Relaxed structures from a DFT study of Mg on Ru's site in Ru (P63/mmc)

They can include metastable forms and reference structures, such as a clean host or a free molecule. Learned potentials proposed many of the starting structures, and made any amorphous part.

A periodic cell (MgRu95), relaxed in PBEsol:
96
Lattice="10.764 0 0 -5.382 9.3219 0 0 0 12.7418" pbc="T T T"
Mg 0.003 1.555 1.058
Ru 2.728 1.555 1.057
Ru 5.386 1.551 1.057
Ru 8.043 1.555 1.057
Ru -1.359 3.915 1.057
Ru 1.366 3.915 1.057
Ru 4.038 3.884 1.057
Ru 6.733 3.884 1.057
Ru -2.684 6.218 1.057
Ru 0.003 6.214 1.057
Ru 2.691 6.218 1.056
Ru 5.386 6.219 1.057
Ru -4.016 8.517 1.057
Ru -1.344 8.547 1.056
Ru 1.351 8.547 1.057
Ru 4.023 8.517 1.056
Ru 1.361 0.771 3.225
Ru 4.041 0.78 3.186
Ru 6.73 0.78 3.186
Ru 9.41 0.771 3.225
Ru 0.004 3.122 3.225
Ru 2.69 3.106 3.177
Ru 5.386 3.11 3.182
Ru 8.081 3.106 3.177
Ru -1.344 5.439 3.186
Ru 1.351 5.439 3.186
Ru 4.041 5.438 3.182
Ru 6.73 5.438 3.182
Ru -2.689 7.768 3.186
Ru 0.004 7.77 3.181
Ru 2.696 7.768 3.186
Ru 5.385 7.775 3.176
Ru 0.004 1.555 5.302
Ru 2.699 1.555 5.309
Ru 5.386 1.556 5.305
Ru 8.073 1.555 5.309
Ru -1.344 3.889 5.309
Ru 1.351 3.889 5.309
Ru 4.038 3.884 5.301
Ru 6.733 3.884 5.301
Ru -2.688 6.216 5.305
Ru 0.004 6.216 5.303
Ru 2.695 6.215 5.305
Ru 5.386 6.218 5.301
Ru -4.031 8.543 5.309
Ru -1.342 8.546 5.302
Ru 1.349 8.546 5.303
Ru 4.038 8.543 5.309
Ru 1.348 0.778 7.427
Ru 4.042 0.781 7.428
Ru 6.73 0.781 7.427
Ru 9.423 0.779 7.428
Ru 0.004 3.108 7.428
Ru 2.696 3.109 7.428
Ru 5.386 3.11 7.428
Ru 8.076 3.109 7.428
Ru -1.345 5.439 7.427
Ru 1.352 5.439 7.428
Ru 4.042 5.438 7.427
Ru 6.73 5.438 7.428
Ru -2.689 7.767 7.428
Ru 0.004 7.769 7.427
Ru 2.696 7.767 7.428
Ru 5.386 7.768 7.428
Ru 2.698 1.555 9.547
Ru 5.386 1.556 9.55
Ru 8.073 1.554 9.547
Ru -1.344 3.889 9.547
Ru 1.351 3.889 9.547
Ru -2.688 6.216 9.55
Ru 2.695 6.215 9.55
Ru -4.031 8.543 9.547
Ru 4.038 8.543 9.546
Ru 0.004 1.555 9.553
Ru 4.038 3.884 9.555
Ru 6.733 3.884 9.555
Ru 0.003 6.216 9.553
Ru 5.386 6.219 9.555
Ru -1.342 8.546 9.552
Ru 1.349 8.546 9.553
Ru 1.36 0.771 11.63
Ru 9.411 0.772 11.63
Ru 0.003 3.122 11.63
Ru 4.041 0.78 11.669
Ru 6.73 0.78 11.669
Ru 2.69 3.106 11.679
Ru 5.386 3.11 11.673
Ru 8.081 3.106 11.679
Ru -1.344 5.439 11.669
Ru 1.351 5.439 11.669
Ru 4.041 5.438 11.673
Ru 6.73 5.438 11.673
Ru -2.689 7.768 11.669
Ru 0.004 7.77 11.674
Ru 2.696 7.768 11.669
Ru 5.385 7.775 11.679
